Relaxed structures: amorphous Ge50Sn14Se36

A learned potential made each cell by melting and quenching, and DFT then relaxed it at 0 K.

A cell of the glass, with its volume free (50 Ge, 36 Se and 14 Sn atoms), relaxed in r2SCAN+rVV10:
100
Lattice="13.7554 0 0 0 13.7554 0 0 0 13.7554" pbc="T T T"
Sn 3.196 1.147 0.188
Ge 8.779 3.801 0.255
Se 6.319 6.146 0.335
Se 0.164 6.626 0.305
Se 10.128 7.577 0.321
Ge 12.581 4.622 0.594
Sn 5.947 3.462 0.701
Se 2.867 3.916 0.831
Ge 12.406 8.412 0.834
Se 10.181 2.014 1.148
Se 6.751 0.359 1.222
Ge 11.582 12.481 1.16
Ge 10.357 5.402 1.348
Ge 7.995 10.416 1.428
Ge 6.057 11.878 1.767
Se 3.637 8.191 1.879
Sn 0.114 2.649 2.004
Ge 5.591 6.9 2.456
Se 1.233 10.769 2.527
Ge 9.847 11.586 2.603
Se 2.705 0.273 2.675
Ge 12.771 0.139 2.883
Se 7.53 8.302 2.957
Ge 2.783 4.343 3.16
Ge 12.039 8.13 3.295
Ge 7.259 1.07 3.456
Se 8.021 3.353 3.456
Ge 3.233 9.931 3.552
Ge 10.708 6.056 3.735
Ge 5.178 11.444 4.049
Ge 3.195 2.14 4.074
Se 12.42 4.274 4.156
Ge 9.069 13.311 4.214
Ge 0.793 5.383 4.331
Ge 4.721 5.455 4.313
Ge 10.862 10.056 4.251
Ge 0.587 12.377 4.263
Se 11.01 0.908 4.471
Ge 0.214 7.752 4.759
Ge 6.686 9.562 4.877
Ge 5.374 1.494 4.982
Ge 6.401 3.8 5.212
Ge 2.321 8.748 5.473
Se 12.503 11.145 5.673
Ge 8.929 9.953 5.811
Ge 4.539 13.066 5.898
Se 1.923 2.056 6.118
Ge 3.804 6.912 6.105
Ge 8.653 12.311 6.438
Ge 1.172 4.32 6.508
Sn 10.576 5.834 6.532
Ge 2.016 12.873 6.467
Ge 5.797 8.144 6.697
Se 7.899 4.462 6.944
Sn 12.438 0.329 7.013
Se 13.134 7.332 6.982
Ge 2.427 10.518 7.189
Se 11.197 2.76 7.458
Se 9.366 8.34 7.534
Ge 6.471 12.823 7.454
Ge 2.765 5.537 7.914
Ge 4.65 9.825 8.065
Ge 13.145 3.858 8.177
Sn 12.157 9.68 8.188
Se 10.197 12.857 8.181
Sn 7.335 6.701 8.33
Se 6.717 1.092 8.713
Se 4.453 4.032 8.733
Ge 0.886 10.481 9.054
Se 6.339 11.159 9.198
Se 0.839 2.316 9.336
Se 3.261 13.684 9.56
Sn 9.354 1.33 9.663
Ge 13.184 0.324 9.787
Ge 1.522 6.287 9.979
Se 4.303 8.389 9.967
Ge 12.963 5.347 10.142
Se 11.62 7.325 10.181
Ge 1.899 8.687 10.366
Ge 1.28 12.506 10.459
Ge 3.289 2.929 10.807
Sn 5.473 5.52 10.906
Sn 9.321 11.071 10.888
Sn 5.513 13.472 10.984
Se 11.923 11.073 11.378
Sn 9.264 6.949 11.458
Se 9.657 4.206 11.657
Ge 12.443 1.455 11.833
Se 5.813 2.906 11.769
Se 2.837 5.406 11.772
Ge 12.106 3.922 12.011
Se 8.728 13.527 11.982
Se 1.98 9.142 12.715
Se 7.927 9.845 12.912
Sn 4.735 8.988 13.04
Sn 1.526 11.88 13.141
Ge 10.718 0.368 13.253
Se 0.387 0.98 13.544
Ge 12.8 10.765 13.604
Se 4.582 11.629 13.687

A cell of the glass, with its volume free (50 Ge, 36 Se and 14 Sn atoms), relaxed in r2SCAN+rVV10:
100
Lattice="13.6454 0 0 0 13.6454 0 0 0 13.6454" pbc="T T T"
Ge 10.05 3.557 0.078
Se 8.672 11.651 0.218
Ge 2.864 0.934 0.522
Ge 8.993 1.499 0.868
Se 0.291 3.848 1.069
Ge 6.603 1.407 1.24
Se 0.643 7.935 1.334
Ge 5.905 3.696 1.574
Ge 11.72 3.909 1.827
Se 4.616 9.022 1.822
Ge 10.769 9.665 1.838
Ge 11.838 11.914 1.799
Ge 4.315 6.506 1.96
Se 8.68 6.597 1.957
Sn 2.23 10.35 1.964
Sn 0.639 1.414 2.286
Se 3.643 3.57 2.33
Ge 10.347 0.163 2.41
Ge 12.395 8.144 2.876
Ge 2.022 6.895 3.017
Sn 8.353 9.118 2.994
Se 3.651 13.048 3.082
Ge 7.245 5.122 3.202
Se 11.709 1.977 3.339
Ge 5.762 0.51 3.364
Ge 11.924 5.763 3.455
Se 13.523 12.189 3.483
Se 7.013 12.261 4.191
Se 0.634 5.381 4.32
Se 5.425 6.36 4.294
Se 2.115 8.879 4.538
Sn 5.506 9.184 4.451
Ge 9.247 13.136 4.527
Se 1.44 1.994 4.874
Sn 3.586 3.775 5.014
Ge 8.671 4.093 5.027
Ge 13.356 8.977 5.008
Se 5.807 2.119 5.171
Se 10.552 5.577 5.414
Se 9.697 9.169 5.418
Ge 12.651 11.281 5.603
Ge 9.02 1.693 5.682
Sn 2.946 13.635 5.777
Ge 10.225 11.499 6.262
Se 11.406 1.451 6.462
Ge 7.465 8.528 6.474
Sn 2.199 6.731 6.645
Se 13.079 7.526 6.93
Ge 0.945 12.126 6.88
Sn 12.928 3.787 6.962
Se 7.629 4.933 7.062
Sn 5.758 13.018 7.106
Se 2.354 10.25 7.447
Se 6.428 10.469 7.621
Ge 7.927 1.008 7.843
Se 3.014 1.887 8.104
Ge 12.196 9.586 8.17
Se 4.689 7.019 8.353
Ge 6.696 3.183 8.536
Ge 10.385 0.885 8.578
Ge 0.62 2.008 8.689
Se 1.583 5.189 8.808
Ge 7.919 7.457 8.811
Ge 0.211 13.247 8.941
Se 11.374 5.003 9.026
Sn 9.105 11.22 9.142
Se 10.162 8.673 9.34
Ge 4.112 13.608 9.358
Ge 11.565 12.6 9.644
Ge 2.133 10.084 9.84
Ge 10.603 2.919 9.995
Ge 3.691 5.436 9.957
Ge 4.086 8.596 10.221
Ge 13.578 8.895 10.179
Ge 2.064 12.512 10.317
Ge 6.501 9.252 10.353
Ge 7.755 0.619 10.574
Se 8.284 3.284 10.61
Se 6.052 11.653 10.812
Sn 13.311 6.13 10.905
Sn 0.426 3.237 11.124
Ge 5.407 1.089 11.15
Ge 4.651 3.446 11.31
Se 3.174 6.97 11.757
Ge 9.005 10.109 11.943
Ge 11.471 13.604 11.889
Ge 11.733 2.433 12.153
Se 13.002 9.865 12.429
Sn 8.668 5.698 12.506
Ge 9.128 -0.001 12.6
Se 2.574 3.113 12.64
Se 7.171 8.587 12.668
Ge 1.818 12.699 12.761
Se 11.44 6.597 12.945
Se 2.863 10.522 12.938
Se 5.837 4.81 13.063
Ge 10.849 8.913 13.112
Ge 13.008 12.248 13.24
Ge 5.089 0.213 13.386
Sn 5.682 11.144 13.472

A cell of the glass, with its volume free (50 Ge, 36 Se and 14 Sn atoms), relaxed in r2SCAN+rVV10:
100
Lattice="13.7164 0 0 0 13.7164 0 0 0 13.7164" pbc="T T T"
Ge 10.648 12.778 0.134
Se 6.68 12.359 0.408
Se 2.561 5.447 0.499
Ge 3.555 9.785 0.855
Ge 7.339 1.045 1.016
Sn 13.54 4.64 0.987
Se 10.073 5.412 1.077
Se 6.277 5.48 1.448
Se 9.63 1.165 1.507
Ge 7.292 9.082 1.607
Se 9.18 10.553 1.679
Se 1.733 2.036 1.837
Sn 4.105 3.531 2.002
Ge 5.523 10.847 2.005
Se 0.828 12.144 2.307
Sn 3.163 13.452 2.312
Ge 12.484 13.487 2.349
Ge 11.415 9.851 2.538
Ge 2.269 6.312 2.701
Se 6.13 1.442 3.011
Se 13.62 6.658 3.001
Ge 7.329 7.013 3.001
Ge 3.154 8.603 3.036
Se 11.731 3.306 3.465
Ge 9.518 5.916 3.456
Sn 8.768 12.797 3.605
Sn 8.104 3.073 4.033
Se 10.822 8.03 4.141
Se 1.163 9.544 4.08
Se 11.381 11.997 4.087
Ge 12.91 1.394 4.283
Ge 1.533 2.33 4.306
Ge 2.411 4.716 4.609
Ge 5.71 11.156 4.571
Ge 4.658 8.946 4.976
Se 3.01 0.629 5.066
Ge 6.018 6.954 5.084
Ge 11.569 4.939 5.335
Ge 0.286 5.894 5.379
Se 7.963 10.782 5.509
Se 8.924 1.062 5.694
Ge 4.581 5.026 5.722
Sn 0.768 11.962 5.673
Ge 6.268 3.24 6.126
Ge 1.105 8.204 6.111
Ge 11.241 1.052 6.228
Sn 9.826 8.614 6.569
Ge 5.049 12.261 6.727
Ge 7.708 6.958 6.888
Se 13.165 9.714 6.949
Ge 3.305 8.993 7.029
Ge 5.221 1.112 7.228
Se 11.769 3.227 7.294
Se 2.902 11.397 7.512
Sn 1.122 2.532 7.812
Ge 7.639 4.641 7.801
Se 11.269 6.482 7.986
Ge 4.107 5.469 8.093
Sn 7.201 11.281 8.119
Se 0.014 13.459 8.183
Se 1.651 5.412 8.299
Se 10.449 11.374 8.524
Ge 11.339 13.639 8.466
Ge 10.023 4.409 8.581
Ge 6.837 8.559 8.597
Se 3.429 1.391 8.833
Se 7.143 1.118 8.924
Ge 4.495 7.818 8.851
Sn 13.066 10.338 9.74
Ge 12.115 7.684 9.947
Se 6.949 5.182 10.128
Sn 4.386 3.709 10.234
Ge 10.48 0.947 10.625
Se 0.611 2.473 10.56
Se 1.88 9.795 10.725
Ge 10.402 3.432 10.834
Ge 2.118 5.517 10.805
Ge 8.185 8.784 10.784
Ge 9.533 10.947 10.819
Ge 3.168 7.778 10.917
Sn 0.572 13.383 10.929
Ge 6.774 0.342 11.123
Ge 13.429 5.985 11.178
Se 10.077 7.189 11.241
Se 5.388 10.439 11.193
Ge 8.206 4.005 11.844
Ge 8.957 13.119 11.82
Ge 12.659 3.752 11.924
Se 11.459 10.525 12.221
Ge 5.132 12.549 12.194
Se 12.132 0.574 12.433
Ge 6.707 2.216 12.686
Ge 4.732 8.529 12.707
Se 2.969 13.206 12.871
Ge 7.189 8.105 12.998
Se 4.511 2.904 13.107
Se 13.44 7.185 13.302
Sn 1.342 10.921 13.322
Ge 8.032 5.805 13.535
Sn 10.947 8.158 13.708

A cell of the glass, with its volume free (50 Ge, 36 Se and 14 Sn atoms), relaxed in r2SCAN+rVV10:
100
Lattice="13.7611 0 0 0 13.7611 0 0 0 13.7611" pbc="T T T"
Se 10.627 4.951 0.012
Ge 1.714 0.848 0.148
Ge 4.885 5.145 0.574
Sn 13.22 5.498 0.781
Ge 5.953 8.686 0.815
Ge 10.301 8.451 0.871
Ge 9.02 6.359 1.184
Sn 10.822 2.285 1.318
Ge 7.451 10.612 1.289
Se 3.201 10.413 1.351
Ge 3.803 0.39 1.466
Se 7.654 0.51 1.493
Sn 13.593 10.617 1.527
Ge 11.101 12.109 1.522
Ge 0.118 2.224 1.555
Ge 2.774 6.061 1.553
Se 12.301 7.722 2.01
Ge 8.101 2.88 2.086
Ge 5.774 3.72 2.315
Ge 9.658 10.315 2.358
Ge 1.95 3.745 2.481
Ge 3.983 12.103 2.822
Ge 3.911 2.324 2.999
Ge 5.082 7.845 3.069
Ge 2.56 7.947 3.238
Ge 6.294 11.285 3.33
Se 10.781 0 3.374
Ge 8.549 6.089 3.636
Sn 13.293 0.629 3.736
Ge 6.14 5.675 3.736
Se 11.542 3.488 3.836
Ge 13.054 5.51 3.85
Se 0.101 11.8 4.049
Sn 7.491 13.481 4.335
Ge 10.717 9.523 4.512
Se 7.87 2.488 4.573
Ge 6.301 9.224 4.748
Ge 2.383 12.274 4.725
Se 1.47 4.215 4.871
Ge 8.624 8.225 4.92
Ge 9.548 4.24 5.008
Ge 2.761 6.314 5.177
Ge 3.74 1.837 5.454
Sn 0.102 8.807 5.725
Se 11.974 6.584 5.82
Se 5.232 13.612 5.808
Ge 4.983 5.508 5.903
Se 13.612 1.279 6.222
Se 2.653 10.406 6.242
Ge 2.019 0.327 6.446
Se 10.015 10.96 6.532
Ge 8.854 13.072 6.582
Se 4.653 3.405 7.029
Ge 8.6 6.909 7.05
Sn 5.343 10.631 7.049
Se 1.769 7.087 7.259
Se 10.19 1.079 7.355
Ge 10.028 4.893 7.391
Sn 13.475 5.237 7.628
Ge 12.13 12.014 7.595
Ge 6.248 6.524 7.788
Se 12.674 9.56 8.05
Ge 1.811 12.189 8.218
Ge 5.513 0.34 8.379
Se 7.401 12.44 8.444
Se 8.174 3.682 8.813
Se 5.084 8.424 8.791
Se 9.472 8.243 8.862
Se 4.023 12.271 9.301
Ge 13.229 2.554 9.55
Ge 6.124 4.853 9.663
Se 10.816 12.067 9.784
Sn 9.232 0.601 9.878
Ge 0.326 8.964 10.024
Se 13.002 6.643 10.059
Se 0.378 0.254 10.245
Ge 10.578 6.933 10.549
Ge 6.512 8.956 10.82
Ge 8.823 10.451 10.824
Se 11.241 2.284 11.035
Sn 9.6 4.347 11.006
Sn 2.343 5.573 11.083
Sn 5.792 2.375 11.222
Se 7.244 6.595 11.321
Ge 2.206 1.56 11.489
Se 0.611 3.534 11.625
Sn 12.289 12.778 11.939
Se 12.706 9.837 12.054
Ge 10.454 8.924 12.175
Se 6.261 12.724 12.198
Se 4.589 8.908 12.431
Se 7.892 3.229 12.614
Se 3.897 3.861 12.589
Sn 3.701 11.519 12.63
Ge 8.358 11.696 13.005
Se 1.57 6.912 13.335
Se 0.793 12.413 13.433
Ge 10.036 13.524 13.475
Ge 5.758 0.878 13.717
Ge 6.842 6.53 13.737

A cell of the glass, with its volume free (50 Ge, 36 Se and 14 Sn atoms), relaxed in r2SCAN+rVV10:
100
Lattice="13.7149 0 0 0 13.7149 0 0 0 13.7149" pbc="T T T"
Se 3.832 12.074 0.116
Se 8.491 2.56 0.189
Ge 3.651 6.027 0.336
Ge 10.432 8.345 0.257
Ge 2.868 9.987 0.565
Ge 4.905 3.925 0.927
Se 12.24 2.9 1.009
Ge 0.944 3.292 1.387
Ge 12.377 9.462 1.372
Ge 2.436 1.249 1.453
Ge 6.637 7.836 1.603
Ge 9.046 11.533 1.623
Ge 11.128 4.951 1.863
Ge 8.744 9.047 1.929
Se 5.972 1.067 2.022
Se 0.523 13.451 2.044
Ge 6.556 5.36 2.149
Se 2.414 6.884 2.237
Sn 5.967 12.051 2.373
Sn 8.719 0.762 2.555
Se 11.441 11.295 2.696
Sn 11.98 0.965 2.983
Ge 8.886 4.875 2.99
Ge 3.2 9.71 2.97
Ge 12.989 8.298 3.473
Se 5.355 8.768 3.508
Ge 0.834 4.282 3.656
Ge 12.631 5.843 3.667
Se 3.707 11.953 3.88
Se 2.974 1.982 4.057
Ge 5.357 2.147 4.144
Ge 2.976 5.544 4.174
Se 8.9 2.877 4.333
Ge 5.489 4.754 4.329
Ge 8.997 8.893 4.418
Ge 1.428 8.931 4.534
Se 7.832 12.796 4.647
Ge 11.346 9.656 4.746
Se 13.292 2.511 4.807
Sn 1.154 0.004 4.851
Ge 9.059 6.485 4.891
Ge 11.29 5.952 5.773
Se 2.395 7.168 5.827
Ge 6.603 0.803 5.879
Se 11.763 13.238 5.899
Sn 4.285 10.451 6.1
Ge 7.041 5.762 6.152
Sn 7.235 9.873 6.238
Se 1.133 10.603 6.248
Ge 12.405 11.047 6.561
Se 12.592 7.646 6.904
Se 5.137 12.91 7.118
Ge 1.743 3.559 7.153
Se 4.223 3.139 7.311
Se 11.26 4.192 7.376
Se 6.156 7.604 7.356
Sn 8.7 1.752 7.492
Se 1.099 1.175 7.717
Se 7.746 4.345 7.999
Sn 11.992 1.266 8.118
Se 9.473 9.453 8.119
Sn 7.784 12.245 8.095
Ge 4.729 1.096 8.839
Ge 11.189 7.849 8.819
Se 2.733 6.835 9.078
Ge 12.734 11.199 9.104
Sn 5.362 4.708 9.289
Ge 1.624 4.725 9.443
Ge 10.968 5.474 9.45
Ge 2.386 0.473 9.652
Se 3.118 10.443 9.831
Se 11.136 12.902 9.781
Ge 1.275 11.941 9.977
Sn 7.834 8.676 10.202
Se 6.544 11.049 10.151
Se 8.175 1.355 10.281
Ge 13.143 4.911 10.449
Ge 12.081 9.313 10.567
Ge 6.072 2.451 10.84
Ge 2.474 8.371 10.846
Se 13.043 2.504 10.864
Se 2.806 3.913 11.466
Ge 9.784 4.807 11.578
Ge 0.251 8.418 11.835
Ge 9.839 2.312 11.917
Ge 9.925 9.586 11.887
Se 4.831 0.69 11.955
Se 7.623 5.749 12.018
Sn 1.706 1.479 12.092
Sn 11.688 0.177 12.333
Se 0.458 12.156 12.308
Ge 13.384 6.156 12.52
Sn 6.386 12.261 12.648
Ge 6.629 3.708 12.872
Ge 3.846 8.186 12.906
Se 9.724 11.823 12.924
Se 6.158 8.827 13.138
Ge 1.582 4.979 13.407
Ge 11.092 6.049 13.382
Ge 0.517 10.099 13.594

A cell of the glass, with its volume free (50 Ge, 36 Se and 14 Sn atoms), relaxed in r2SCAN+rVV10:
100
Lattice="13.6788 0 0 0 13.6788 0 0 0 13.6788" pbc="T T T"
Ge 11.885 3.113 0.182
Se 11.142 11.054 0.191
Se 13.632 13.311 0.198
Ge 8.769 10.755 0.534
Ge 3.07 10.698 0.723
Ge 8.036 13.277 0.662
Ge 0.016 4.723 0.788
Ge 2.209 12.982 1.012
Ge 8.21 2.369 1.061
Se 1.72 3.062 1.132
Ge 7.569 7.002 1.14
Se 10.08 4.103 1.495
Ge 5.601 13.595 1.482
Sn 11.792 8.862 1.68
Ge 12.456 1.199 1.77
Ge 4.532 3.431 1.96
Ge 9 8.811 2.033
Se 5.048 11.301 1.988
Se 10.443 0.241 2.614
Ge 2.176 9.29 2.608
Se 6.902 3.418 3.033
Ge 13.61 5.456 3.138
Ge 1.954 6.863 3.222
Ge 4.467 1.279 3.277
Se 5.444 8.541 3.277
Ge 7.703 5.698 3.353
Ge 2.358 13.661 3.404
Ge 3.802 5.226 3.541
Se 0.061 10.351 3.466
Ge 0.341 1.341 3.688
Se 11.76 6.692 3.916
Ge 7.643 9.469 3.962
Se 7.571 11.817 4.372
Ge 5.681 6.493 4.53
Ge 0.696 3.597 4.619
Sn 10.975 12.242 4.702
Ge 3.308 9.716 4.829
Se 10.838 3.187 4.865
Ge 1.691 11.684 5.012
Sn 8.527 1.707 5.194
Se 2.948 3.899 5.343
Se 13.11 0.108 5.495
Sn 9.458 5.474 5.465
Se 1.896 7.632 5.575
Sn 5.308 1.15 5.846
Sn 13.005 8.663 5.796
Ge 5.738 12.095 6.026
Se 8.305 8.498 6.07
Ge 6.089 7.732 6.653
Se 9.606 13.463 6.768
Ge 4.825 9.845 6.894
Se 0.139 3.8 6.977
Se 3.06 0.255 7.162
Se 8.103 3.573 7.2
Ge 0.58 10.861 7.154
Ge 11.369 3.404 7.288
Ge 5.638 3.738 7.282
Sn 11.435 6.365 7.528
Ge 11.37 0.864 8.041
Se 11.191 10.352 7.954
Sn 0.745 1.259 8.117
Se 6.61 12.662 8.282
Ge 5.908 6.078 8.464
Sn 2.558 9.279 8.48
Ge 12.571 12.243 8.523
Ge 6.37 10.353 9.01
Se 5.106 2.7 9.533
Ge 3.832 7.044 9.537
Se 9.789 7.333 9.514
Se 13.599 7.967 9.462
Sn 9.031 10.001 9.525
Se 2.504 5.059 9.745
Sn 4.08 13.588 9.756
Ge 9.917 1.233 10.058
Se 12.635 4.154 10.119
Ge 7.668 6.335 10.276
Se 2.607 11.021 10.433
Sn 7.252 1.688 10.533
Ge 0.509 6.018 10.63
Se 1.752 1.505 10.706
Se 13.034 12.031 10.836
Se 9.548 12.779 11.124
Ge 6.205 10.952 11.429
Ge 10.926 3.083 11.505
Ge 13.243 0.742 11.558
Ge 8.961 4.649 11.565
Sn 11.907 9.422 11.638
Ge 4.396 7.765 11.85
Ge 7.229 13.132 11.986
Ge 8.122 9.588 12.131
Ge 4.007 10.17 12.176
Ge 6.816 7.529 12.358
Se 7.104 3.457 12.651
Sn 3.701 3.359 12.928
Ge 0.927 6.561 13.002
Se 3.947 0.35 13.318
Se 11.476 7.015 13.307
Se 0.513 8.908 13.287
Se 3.315 6.35 13.526
Ge 9.406 5.892 13.626
